Relaxed point defects in MnRhGe (Pnma)

Each is one defect in a periodic cell, named by the atoms that it adds and removes. Nearby atoms may have rearranged, and its site needn't be the most stable one. Unless it was free, the lattice is the bulk crystal's, which may come from another functional.

One Mn vacancy (Ge16Mn15Rh16, net moment 60 μB), relaxed in r2SCAN:
47
Lattice="-6.1788 0 7.3853 -6.1788 0 -7.3853 6.1788 -7.8296 0" pbc="T T T"
Ge -1.614 -5.076 -6.586
Rh 0.089 -6.851 -6.27
Mn -2.878 -2.983 -5.118
Ge -4.792 -0.928 -4.69
Rh -1.019 -4.928 -4.194
Rh -7.198 -0.945 -4.194
Rh -5.155 -2.904 -3.276
Rh 1.026 -6.851 -3.223
Ge -1.411 -6.851 -2.778
Ge -1.408 -2.97 -2.826
Ge -7.586 -2.903 -2.826
Mn -3.252 -1.016 -2.421
Mn -3.273 -4.898 -2.334
Mn -9.452 -0.975 -2.334
Mn -6.285 -4.861 -1.425
Mn -0.12 -4.925 -1.366
Mn -6.299 -0.948 -1.366
Ge 1.937 -6.851 -0.954
Ge -4.55 -6.851 -0.857
Ge -4.477 -2.89 -0.934
Rh -2.066 -6.851 -0.461
Rh -8.213 -3.024 -0.47
Rh -2.034 -2.849 -0.47
Rh -4.025 -4.837 0.421
Rh -10.204 -1.036 0.421
Rh 2.14 -4.93 0.451
Rh -4.039 -0.943 0.451
Ge -1.614 -0.797 0.799
Ge -1.61 -4.869 0.869
Ge -7.789 -1.004 0.869
Mn 0.235 -6.851 1.322
Mn -5.976 -2.942 1.34
Mn 0.202 -2.931 1.34
Mn -2.923 -6.851 2.246
Mn 3.291 -6.851 2.324
Mn -2.878 -2.89 2.267
Ge -4.792 -4.945 2.695
Ge 1.438 -4.904 2.785
Ge -4.741 -0.969 2.785
Rh -0.998 -4.888 3.218
Rh -7.177 -0.985 3.218
Rh -5.155 -2.969 4.11
Rh 0.95 -6.851 4.19
Ge -1.51 -6.851 4.579
Mn -3.252 -4.857 4.964
Mn -6.285 -1.012 5.96
Ge -4.477 -2.983 6.451

One Rh vacancy (Ge16Mn16Rh15, net moment 62.7 μB), relaxed in r2SCAN:
47
Lattice="-6.1788 0 7.3853 -6.1788 0 -7.3853 6.1788 -7.8296 0" pbc="T T T"
Ge -1.684 -4.904 -6.514
Mn 0.167 -6.851 -6.027
Mn -2.928 -2.912 -5.081
Ge -4.732 -0.824 -4.504
Rh -0.986 -4.91 -4.185
Rh -7.165 -0.962 -4.185
Rh -5.169 -2.882 -3.237
Ge -1.239 -6.851 -2.814
Ge -1.429 -2.958 -2.81
Ge -7.607 -2.914 -2.81
Mn -3.239 -4.916 -2.337
Mn -9.418 -0.956 -2.337
Mn -3.251 -1.019 -2.335
Mn -6.37 -4.89 -1.387
Mn -0.196 -4.866 -1.358
Mn -6.375 -1.006 -1.358
Ge 1.553 -6.851 -0.964
Ge -4.498 -6.851 -0.921
Ge -4.535 -2.963 -0.894
Rh -2.052 -6.851 -0.509
Rh 4.002 -6.851 -0.518
Rh -2.103 -2.951 -0.47
Rh -8.281 -2.922 -0.47
Rh 2.056 -4.9 0.437
Rh -4.123 -0.972 0.437
Rh -4.104 -4.918 0.485
Rh -10.283 -0.954 0.485
Ge -1.672 -4.905 0.911
Ge -7.85 -0.967 0.911
Ge -1.684 -0.969 0.871
Mn 0.189 -6.851 1.391
Mn -5.983 -2.992 1.397
Mn 0.196 -2.88 1.397
Mn 3.284 -6.851 2.329
Mn -2.928 -2.96 2.304
Mn -2.913 -6.851 2.359
Ge 1.449 -4.871 2.792
Ge -4.73 -1.001 2.792
Ge -4.732 -5.048 2.882
Rh -0.981 -4.881 3.227
Rh -7.16 -0.991 3.227
Rh 1.012 -6.851 4.141
Rh -5.169 -2.99 4.149
Ge -1.431 -6.851 4.58
Mn -3.251 -4.853 5.05
Mn -6.37 -0.983 5.998
Ge -4.535 -2.909 6.491

One Ge vacancy (Ge15Mn16Rh16, net moment 64.2 μB), relaxed in r2SCAN:
47
Lattice="-6.1788 0 7.3853 -6.1788 0 -7.3853 6.1788 -7.8296 0" pbc="T T T"
Ge -1.722 -4.926 -6.481
Mn 0.186 -6.851 -6.006
Mn -2.921 -2.948 -5.069
Ge -4.744 -0.981 -4.578
Rh -1.007 -4.873 -4.165
Rh -7.186 -0.999 -4.165
Rh 1.039 -6.851 -3.204
Rh -5.173 -2.952 -3.233
Ge -1.412 -6.851 -2.818
Ge -7.61 -2.947 -2.775
Ge -1.431 -2.925 -2.775
Mn -3.3 -4.871 -2.327
Mn -9.479 -1.001 -2.327
Mn -3.33 -0.876 -2.272
Mn -0.15 -4.962 -1.381
Mn -6.363 -4.894 -1.366
Mn -6.329 -0.911 -1.381
Ge -4.511 -6.851 -0.908
Ge 1.644 -3.011 -0.867
Ge -4.535 -2.862 -0.867
Rh -2.075 -6.851 -0.477
Rh 4.106 -6.851 -0.481
Rh -8.291 -2.97 -0.45
Rh -2.112 -2.902 -0.45
Rh 2.013 -5.076 0.397
Rh -4.166 -0.796 0.397
Rh -4.108 -4.877 0.459
Rh -10.287 -0.995 0.459
Ge -1.663 -4.882 0.881
Ge -7.841 -0.99 0.881
Ge -1.722 -0.946 0.904
Mn 0.2 -6.851 1.267
Mn -6.024 -2.951 1.368
Mn 0.155 -2.921 1.368
Mn -2.896 -6.851 2.318
Mn 3.236 -6.851 2.323
Mn -2.921 -2.924 2.316
Ge -4.744 -4.892 2.807
Ge 1.413 -4.908 2.753
Ge -4.765 -0.964 2.753
Rh -1.015 -4.887 3.221
Rh -7.194 -0.985 3.221
Rh 0.985 -6.851 4.155
Rh -5.173 -2.92 4.153
Ge -1.454 -6.851 4.588
Mn -3.33 -4.996 5.113
Mn -6.363 -0.979 6.02
